Relaxed structures from a DFT study of these cases:
- Cu on Rh's site in RhAl (Pm-3m)
- Cu on Al's site in RhAl (Pm-3m)

They can include metastable forms and reference structures, such as a clean host or a free molecule. Learned potentials proposed many of the starting structures, and made any amorphous part.

A periodic cell (Al108CuRh107), relaxed in r2SCAN:
216
Lattice="8.9369 8.9369 8.9369 -8.9369 8.9369 -8.9369 -8.9369 8.9369 8.9369" pbc="T T T"
Al -7.454 7.454 -7.454
Rh -5.958 5.958 -5.958
Rh -8.937 8.937 -5.955
Rh -5.961 8.937 -5.961
Al -4.468 4.468 -4.468
Al -4.47 7.448 -4.47
Al -7.45 7.45 -4.468
Al -10.423 10.423 -4.468
Al -7.45 10.423 -4.468
Al -4.47 10.426 -4.47
Rh -2.979 2.979 -2.979
Rh -5.958 5.958 -2.979
Rh -2.979 5.958 -2.979
Rh -8.937 8.937 -2.964
Rh -5.957 8.937 -2.979
Rh -2.979 8.937 -2.979
Rh -11.916 11.916 -2.979
Rh -8.937 11.916 -2.979
Rh -5.958 11.916 -2.979
Rh -2.979 11.916 -2.979
Al -1.483 1.483 -1.483
Al -4.466 4.466 -1.489
Al -1.486 4.469 -1.486
Al -7.448 7.448 -1.488
Al -4.468 7.447 -1.49
Al -1.489 7.448 -1.489
Al -10.426 10.426 -1.488
Al -7.448 10.426 -1.488
Al -4.468 10.427 -1.49
Al -1.489 10.425 -1.489
Al -13.407 13.407 -1.489
Al -10.427 13.405 -1.49
Al -7.447 13.405 -1.49
Al -4.466 13.407 -1.489
Al -1.486 13.405 -1.486
Cu 0 0 0
Rh -2.976 2.976 0
Rh 0 2.982 0
Rh -5.958 5.958 0
Rh -2.979 5.958 0
Rh 0 5.973 0
Rh -8.937 8.937 0
Rh -5.957 8.937 0
Rh -2.98 8.937 0
Rh 0 8.937 0
Rh -11.916 11.916 0
Rh -8.937 11.917 0
Rh -5.958 11.916 0
Rh -2.979 11.916 0
Rh 0 11.901 0
Rh -14.897 14.897 0
Rh -11.916 14.894 0
Rh -8.937 14.894 0
Rh -5.958 14.894 0
Rh -2.976 14.897 0
Rh 0 14.891 0
Al -1.483 1.483 1.483
Al 1.483 1.483 1.483
Al -4.466 4.466 1.489
Al -1.486 4.469 1.486
Al 1.486 4.469 1.486
Al -7.448 7.448 1.488
Al -4.468 7.447 1.49
Al -1.489 7.448 1.489
Al 1.489 7.448 1.489
Al -10.426 10.426 1.488
Al -7.448 10.426 1.488
Al -4.468 10.427 1.49
Al -1.489 10.425 1.489
Al 1.489 10.425 1.489
Al -13.407 13.407 1.489
Al -10.427 13.405 1.49
Al -7.447 13.405 1.49
Al -4.466 13.407 1.489
Al -1.486 13.405 1.486
Al 1.486 13.405 1.486
Al -13.405 16.387 1.486
Al -10.425 16.384 1.489
Al -7.448 16.384 1.489
Al -4.469 16.387 1.486
Al -1.483 16.391 1.483
Rh -2.979 2.979 2.979
Rh 0 2.976 2.976
Rh 2.979 2.979 2.979
Rh -5.958 5.958 2.979
Rh -2.979 5.958 2.979
Rh 0 5.958 2.979
Rh 2.979 5.958 2.979
Rh -8.937 8.937 2.964
Rh -5.957 8.937 2.979
Rh -2.979 8.937 2.979
Rh 0 8.937 2.98
Rh 2.979 8.937 2.979
Rh -11.916 11.916 2.979
Rh -8.937 11.916 2.979
Rh -5.958 11.916 2.979
Rh -2.979 11.916 2.979
Rh 0 11.916 2.979
Rh 2.979 11.916 2.979
Rh -11.916 14.895 2.979
Rh -8.937 14.894 2.979
Rh -5.958 14.895 2.979
Rh -2.979 14.895 2.979
Rh 0 14.897 2.976
Rh -11.916 17.874 2.979
Rh -8.937 17.874 2.98
Rh -5.958 17.874 2.979
Rh -2.976 17.874 2.976
Al -4.468 4.468 4.468
Al -1.489 4.466 4.466
Al 1.489 4.466 4.466
Al 4.468 4.468 4.468
Al -4.47 7.448 4.47
Al -1.49 7.447 4.468
Al 1.49 7.447 4.468
Al 4.47 7.448 4.47
Al -7.45 7.45 4.468
Al -10.423 10.423 4.468
Al -7.45 10.423 4.468
Al -4.47 10.426 4.47
Al -1.49 10.427 4.468
Al 1.49 10.427 4.468
Al 4.47 10.426 4.47
Al -10.426 13.403 4.47
Al -7.448 13.403 4.47
Al -4.468 13.405 4.468
Al -1.489 13.407 4.466
Al 1.489 13.407 4.466
Al -10.427 16.384 4.468
Al -7.447 16.384 4.468
Al -4.466 16.385 4.466
Al -1.486 16.387 4.469
Al -10.427 19.364 4.468
Al -7.447 19.364 4.468
Al -4.466 19.363 4.466
Rh -5.958 5.958 5.958
Rh -2.979 5.958 5.958
Rh 0 5.958 5.958
Rh 2.979 5.958 5.958
Rh 5.958 5.958 5.958
Rh -8.937 8.937 5.955
Rh -5.961 8.937 5.961
Rh -2.979 8.937 5.957
Rh 0 8.937 5.957
Rh 2.979 8.937 5.957
Rh 5.961 8.937 5.961
Rh -8.937 11.913 5.961
Rh -5.958 11.916 5.958
Rh -2.979 11.916 5.958
Rh 0 11.916 5.958
Rh 2.979 11.916 5.958
Rh -8.937 14.895 5.957
Rh -5.958 14.895 5.958
Rh -2.979 14.895 5.958
Rh 0 14.894 5.958
Rh -8.937 17.874 5.957
Rh -5.958 17.874 5.958
Rh -2.979 17.874 5.958
Rh -8.937 20.853 5.957
Rh -5.958 20.853 5.958
Al -1.488 7.448 7.448
Al 1.488 7.448 7.448
Al -1.488 10.426 7.448
Al 1.488 10.426 7.448
Al -4.47 13.403 7.448
Al -1.49 13.405 7.447
Al 1.49 13.405 7.447
Al -7.448 16.385 7.448
Al -4.468 16.384 7.447
Al -1.489 16.384 7.448
Al -7.448 19.362 7.448
Al -4.468 19.364 7.447
Al -7.454 7.454 7.454
Al -4.468 7.45 7.45
Al 4.468 7.45 7.45
Al 7.454 7.454 7.454
Al -7.454 10.42 7.454
Al -4.468 10.423 7.45
Al 4.468 10.423 7.45
Al -7.45 13.405 7.45
Al -7.45 22.342 7.45
Rh -5.955 8.937 8.937
Rh -2.964 8.937 8.937
Rh 0 8.937 8.937
Rh 2.964 8.937 8.937
Rh 5.955 8.937 8.937
Rh -5.961 11.913 8.937
Rh -2.979 11.916 8.937
Rh 0 11.917 8.937
Rh 2.979 11.916 8.937
Rh -5.957 14.895 8.937
Rh -2.979 14.894 8.937
Rh 0 14.894 8.937
Rh -5.957 17.874 8.937
Rh -2.98 17.874 8.937
Rh -5.957 20.853 8.937
Al -4.468 10.423 10.423
Al -1.488 10.426 10.426
Al 1.488 10.426 10.426
Al 4.468 10.423 10.423
Al -4.47 13.403 10.426
Al -1.49 13.405 10.427
Al 1.49 13.405 10.427
Al -4.468 16.384 10.427
Al -1.489 16.384 10.425
Al -4.468 19.364 10.427
Rh -2.979 11.916 11.916
Rh 0 11.916 11.916
Rh 2.979 11.916 11.916
Rh -2.979 14.895 11.916
Rh 0 14.894 11.916
Rh -2.979 17.874 11.916
Al -1.489 13.407 13.407
Al 1.489 13.407 13.407
Al -1.486 16.387 13.405
Rh 0 14.897 14.897

A periodic cell (Al107CuRh108), relaxed in r2SCAN:
216
Lattice="8.9369 8.9369 8.9369 -8.9369 8.9369 -8.9369 -8.9369 8.9369 8.9369" pbc="T T T"
Al -7.447 7.49 -7.447
Rh -5.94 8.919 -5.94
Al -4.469 4.47 -4.469
Al -7.447 7.45 -4.471
Al -4.473 7.452 -4.473
Al -10.423 10.426 -4.471
Al -7.447 10.426 -4.511
Al -4.471 10.426 -4.471
Rh -2.979 2.979 -2.979
Rh -5.958 5.958 -2.979
Rh -2.979 5.958 -2.979
Rh -8.935 8.939 -2.972
Rh -5.96 8.939 -2.972
Rh -2.979 8.937 -2.979
Rh -11.916 11.916 -2.979
Rh -8.935 11.914 -2.972
Rh -5.96 11.914 -2.972
Rh -2.979 11.916 -2.979
Al -1.487 1.489 -1.487
Al -4.467 4.467 -1.489
Al -1.484 4.463 -1.484
Al -7.447 7.448 -1.49
Al -4.469 7.448 -1.491
Al -1.489 7.446 -1.489
Al -10.425 10.426 -1.49
Al -7.447 10.426 -1.491
Al -4.469 10.426 -1.49
Al -1.49 10.426 -1.49
Al -13.406 13.407 -1.489
Al -10.425 13.404 -1.491
Al -7.447 13.404 -1.49
Al -4.469 13.404 -1.491
Al -1.489 13.407 -1.489
Rh -0.018 2.997 -0.018
Rh -5.958 5.958 0
Rh -2.979 5.958 0
Rh 0.002 5.965 0.002
Rh -8.937 8.937 0.002
Rh -5.958 8.937 0.002
Rh -2.979 8.937 0
Rh 0 8.939 0
Rh -11.916 11.916 0
Rh -8.937 11.916 0.002
Rh -5.958 11.916 0.002
Rh -2.979 11.916 0
Rh 0 11.914 0
Rh -11.915 14.894 0
Rh -8.937 14.895 0
Rh -5.958 14.895 0
Rh -2.979 14.894 0
Rh 0.002 14.888 0.002
Al -1.447 1.489 1.489
Cu 1.489 1.489 1.489
Al 1.489 4.426 1.489
Al -4.468 4.467 1.489
Al -1.487 4.466 1.489
Al -7.447 7.447 1.489
Al -4.468 7.447 1.489
Al -1.488 7.447 1.489
Al 1.489 7.446 1.489
Al -10.427 10.426 1.489
Al -7.447 10.426 1.489
Al -4.468 10.426 1.489
Al -1.49 10.426 1.489
Al 1.489 10.426 1.489
Al -13.406 13.406 1.489
Al -10.427 13.406 1.489
Al -7.447 13.406 1.489
Al -4.468 13.406 1.489
Al -1.488 13.406 1.489
Al 1.489 13.407 1.489
Al -13.408 16.387 1.489
Al -10.427 16.385 1.489
Al -7.447 16.384 1.489
Al -4.468 16.385 1.489
Al -1.487 16.387 1.489
Rh -0.018 2.997 2.997
Rh 2.997 2.997 2.997
Rh -5.958 5.958 2.979
Rh -2.979 5.958 2.979
Rh 0.002 5.965 2.977
Rh 2.977 5.965 2.977
Rh -8.937 8.937 2.977
Rh -5.958 8.937 2.977
Rh -2.979 8.937 2.979
Rh 0 8.939 2.979
Rh 2.979 8.939 2.979
Rh -11.916 11.916 2.979
Rh -8.937 11.916 2.977
Rh -5.958 11.916 2.977
Rh -2.979 11.916 2.979
Rh 0 11.914 2.979
Rh 2.979 11.914 2.979
Rh -11.915 14.894 2.979
Rh -8.937 14.895 2.979
Rh -5.958 14.895 2.979
Rh -2.979 14.894 2.979
Rh 0.002 14.888 2.977
Rh 2.977 14.888 2.977
Rh -11.909 17.876 2.977
Rh -8.935 17.874 2.979
Rh -5.96 17.874 2.979
Rh -2.986 17.876 2.977
Rh -0.018 17.856 2.997
Al -4.467 4.467 4.467
Al -1.484 4.463 4.463
Al 1.489 4.466 4.466
Al 4.463 4.463 4.463
Al -7.447 7.448 4.469
Al -4.469 7.448 4.47
Al -1.489 7.446 4.467
Al 1.489 7.447 4.467
Al 4.467 7.446 4.467
Al -10.425 10.426 4.469
Al -7.447 10.426 4.47
Al -4.469 10.426 4.469
Al -1.49 10.426 4.469
Al 1.489 10.426 4.469
Al 4.469 10.426 4.469
Al -10.425 13.404 4.47
Al -7.447 13.404 4.469
Al -4.469 13.404 4.47
Al -1.489 13.407 4.467
Al 1.489 13.406 4.467
Al -10.428 16.385 4.467
Al -7.447 16.384 4.469
Al -4.467 16.385 4.467
Al -1.484 16.389 4.463
Al -10.427 19.363 4.467
Al -7.447 19.363 4.469
Al -4.468 19.363 4.467
Rh -5.958 5.958 5.958
Rh -2.979 5.958 5.958
Rh 0 5.958 5.958
Rh 2.979 5.958 5.958
Rh 5.958 5.958 5.958
Rh -8.935 8.939 5.951
Rh -5.96 8.939 5.951
Rh -2.979 8.937 5.958
Rh 0 8.937 5.958
Rh 2.979 8.937 5.958
Rh 5.958 8.937 5.958
Rh -8.935 11.914 5.951
Rh -5.96 11.914 5.951
Rh -2.979 11.916 5.958
Rh 0 11.916 5.958
Rh 2.979 11.916 5.958
Rh -8.937 14.895 5.958
Rh -5.958 14.895 5.958
Rh -2.979 14.895 5.958
Rh 0 14.894 5.958
Rh -8.937 17.874 5.958
Rh -5.958 17.874 5.958
Rh -2.979 17.874 5.958
Rh -8.937 20.853 5.958
Rh -5.958 20.853 5.958
Al -1.491 7.448 7.448
Al 1.489 7.447 7.447
Al 4.47 7.448 7.448
Al -1.49 10.426 7.448
Al 1.489 10.426 7.447
Al 4.469 10.426 7.448
Al -1.491 13.404 7.448
Al 1.489 13.406 7.447
Al -7.447 16.384 7.448
Al -4.469 16.382 7.448
Al -1.489 16.385 7.446
Al -7.447 19.363 7.447
Al -4.468 19.363 7.447
Al -7.447 22.343 7.448
Al -7.447 7.45 7.45
Al -4.473 7.452 7.452
Al 7.452 7.452 7.452
Al -7.447 10.426 7.49
Al -4.471 10.426 7.45
Al -7.447 13.402 7.45
Al -4.473 13.4 7.452
Rh -5.94 8.919 8.919
Rh -2.972 8.939 8.939
Rh 0.002 8.937 8.937
Rh 2.977 8.937 8.937
Rh 5.951 8.939 8.939
Rh 8.919 8.919 8.919
Rh -5.94 11.934 8.919
Rh -2.972 11.914 8.939
Rh 0.002 11.916 8.937
Rh 2.977 11.916 8.937
Rh 5.951 11.914 8.939
Rh -5.96 14.902 8.939
Rh -2.979 14.895 8.937
Rh 0 14.895 8.937
Rh -5.958 17.876 8.937
Rh -2.979 17.874 8.937
Rh -5.958 20.851 8.937
Rh -5.96 23.825 8.939
Al -4.511 10.426 10.426
Al -1.491 10.426 10.426
Al 1.489 10.426 10.426
Al 4.47 10.426 10.426
Al -4.471 13.402 10.426
Al -1.49 13.404 10.426
Al 1.489 13.406 10.426
Al -4.469 16.384 10.426
Al -1.49 16.384 10.426
Al -4.468 19.363 10.426
Rh -2.972 11.914 11.914
Rh 0.002 11.916 11.916
Rh 2.977 11.916 11.916
Rh 5.951 11.914 11.914
Rh -2.979 14.895 11.916
Rh 0 14.895 11.916
Rh -2.979 17.874 11.916
Al -1.491 13.404 13.404
Al 1.489 13.406 13.406
Al -1.489 16.385 13.407
Rh 0 14.894 14.894
